Relaxed structures: RbNiF3

One point defect at a time was put into RbNiF3: F vacancy; Ni vacancy; Rb interstitial. The perfect cell has 30 atoms. Its lattice was held, and the atoms relaxed.

RbNiF3 (Pm-3m), spin-polarized, relaxed in PBEsol:
{"group": "Pm-3m", "cell": {"a": 4.037}, "sites": [["F", "3c", 0, 0.5, 0.5], ["Ni", "1b", 0.5, 0.5, 0.5], ["Rb", "1a", 0, 0, 0]]}

RbNiF3 (Pm-3m), spin-polarized, relaxed in r2SCANh:
{"group": "Pm-3m", "cell": {"a": 4.054}, "sites": [["F", "3c", 0, 0.5, 0.5], ["Ni", "1b", 0.5, 0.5, 0.5], ["Rb", "1a", 0, 0, 0]]}

A neutral F vacancy in RbNiF3 (Pm-3m), 30-atom cell, spin-polarized, relaxed in PBEsol:
{"group": "Fmm2", "cell": {"a": 8.073, "b": 24.219, "c": 8.073}, "sites": [["F", "4a", 0, 0, 0.1666], ["F", "8c", 0, 0.082, 0.4262], ["F", "8c", 0, 0.082, 0.9071], ["F", "8c", 0, 0.1654, 0.1667], ["F", "8c", 0, 0.1666, 0.6667], ["F", "8c", 0, 0.25, 0.9167], ["F", "8d", 0.25, 0, 0.9166], ["F", "16e", 0.25, 0.1661, 0.9167], ["Ni", "4a", 0, 0, 0.4139], ["Ni", "4a", 0, 0, 0.9194], ["Ni", "8c", 0, 0.1664, 0.9154], ["Ni", "8c", 0, 0.1664, 0.418], ["Rb", "8b", 0.25, 0.25, 0.1667], ["Rb", "16e", 0.2453, 0.0836, 0.1667]]}

A neutral Ni vacancy in RbNiF3 (Pm-3m), 30-atom cell, spin-polarized, relaxed in PBEsol:
{"group": "I4/mmm", "cell": {"a": 5.709, "c": 24.219}, "sites": [["F", "4e", 0, 0, 0.0932], ["F", "4e", 0, 0, 0.2498], ["F", "4e", 0, 0, 0.4122], ["F", "8h", 0.2214, 0.2214, 0.5], ["F", "16m", 0.2483, 0.2483, 0.3307], ["Ni", "2b", 0, 0, 0.5], ["Ni", "4e", 0, 0, 0.1686], ["Ni", "4e", 0, 0, 0.3324], ["Rb", "4d", 0, 0.5, 0.25], ["Rb", "8g", 0, 0.5, 0.0792]]}

A neutral Ni vacancy in RbNiF3 (Pm-3m), 30-atom cell, spin-polarized, relaxed in r2SCAN:
{"group": "I4/mmm", "cell": {"a": 5.742, "c": 24.363}, "sites": [["F", "4e", 0, 0, 0.0933], ["F", "4e", 0, 0, 0.2496], ["F", "4e", 0, 0, 0.4126], ["F", "8h", 0.22, 0.22, 0.5], ["F", "16m", 0.2495, 0.2495, 0.3306], ["Ni", "2b", 0, 0, 0.5], ["Ni", "4e", 0, 0, 0.1684], ["Ni", "4e", 0, 0, 0.3325], ["Rb", "4d", 0, 0.5, 0.25], ["Rb", "8g", 0, 0.5, 0.0793]]}

A neutral Rb interstitial in RbNiF3 (Pm-3m), 30-atom cell, spin-polarized, relaxed in PBEsol:
{"group": "Fmmm", "cell": {"a": 8.073, "b": 8.073, "c": 24.219}, "sites": [["F", "8f", 0.25, 0.25, 0.25], ["F", "8h", 0, 0.2245, 0.5], ["F", "8i", 0, 0, 0.0996], ["F", "8i", 0, 0, 0.249], ["F", "8i", 0, 0, 0.4098], ["F", "16j", 0.25, 0.25, 0.0824], ["F", "16m", 0, 0.246, 0.3298], ["Ni", "8c", 0, 0.25, 0.25], ["Ni", "16m", 0, 0.2482, 0.4103], ["Rb", "4a", 0, 0, 0], ["Rb", "8g", 0.1807, 0, 0.5], ["Rb", "16n", 0.2478, 0, 0.3293]]}

A neutral Rb interstitial in RbNiF3 (Pm-3m), 30-atom cell, spin-polarized, relaxed in r2SCAN:
{"group": "Fmmm", "cell": {"a": 8.121, "b": 8.121, "c": 24.363}, "sites": [["F", "8f", 0.25, 0.25, 0.25], ["F", "8h", 0, 0.2246, 0.5], ["F", "8i", 0, 0, 0.0995], ["F", "8i", 0, 0, 0.2489], ["F", "8i", 0, 0, 0.4097], ["F", "16j", 0.25, 0.25, 0.082], ["F", "16m", 0, 0.2455, 0.3294], ["Ni", "8c", 0, 0.25, 0.25], ["Ni", "16m", 0, 0.2482, 0.41], ["Rb", "4a", 0, 0, 0], ["Rb", "8g", 0.1807, 0, 0.5], ["Rb", "16n", 0.2477, 0, 0.3294]]}

A neutral Rb interstitial in RbNiF3 (Pm-3m), 30-atom cell, spin-polarized, relaxed in HSE06:
{"group": "Fmmm", "cell": {"a": 8.182, "b": 8.182, "c": 24.547}, "sites": [["F", "8f", 0.25, 0.25, 0.25], ["F", "8h", 0, 0.2249, 0.5], ["F", "8i", 0, 0, 0.0991], ["F", "8i", 0, 0, 0.2489], ["F", "8i", 0, 0, 0.4097], ["F", "16j", 0.25, 0.25, 0.082], ["F", "16m", 0, 0.2447, 0.329], ["Ni", "8c", 0, 0.25, 0.25], ["Ni", "16m", 0, 0.2476, 0.4094], ["Rb", "4a", 0, 0, 0], ["Rb", "8g", 0.1802, 0, 0.5], ["Rb", "16n", 0.2481, 0, 0.3295]]}

A neutral Rb interstitial in RbNiF3 (Pm-3m), 30-atom cell, spin-polarized, relaxed in r2SCANh:
{"group": "Fmmm", "cell": {"a": 8.108, "b": 8.108, "c": 24.324}, "sites": [["F", "8f", 0.25, 0.25, 0.25], ["F", "8h", 0, 0.2247, 0.5], ["F", "8i", 0, 0, 0.0994], ["F", "8i", 0, 0, 0.2488], ["F", "8i", 0, 0, 0.4096], ["F", "16j", 0.25, 0.25, 0.0817], ["F", "16m", 0, 0.2453, 0.3293], ["Ni", "8c", 0, 0.25, 0.25], ["Ni", "16m", 0, 0.248, 0.4099], ["Rb", "4a", 0, 0, 0], ["Rb", "8g", 0.1806, 0, 0.5], ["Rb", "16n", 0.2478, 0, 0.3296]]}
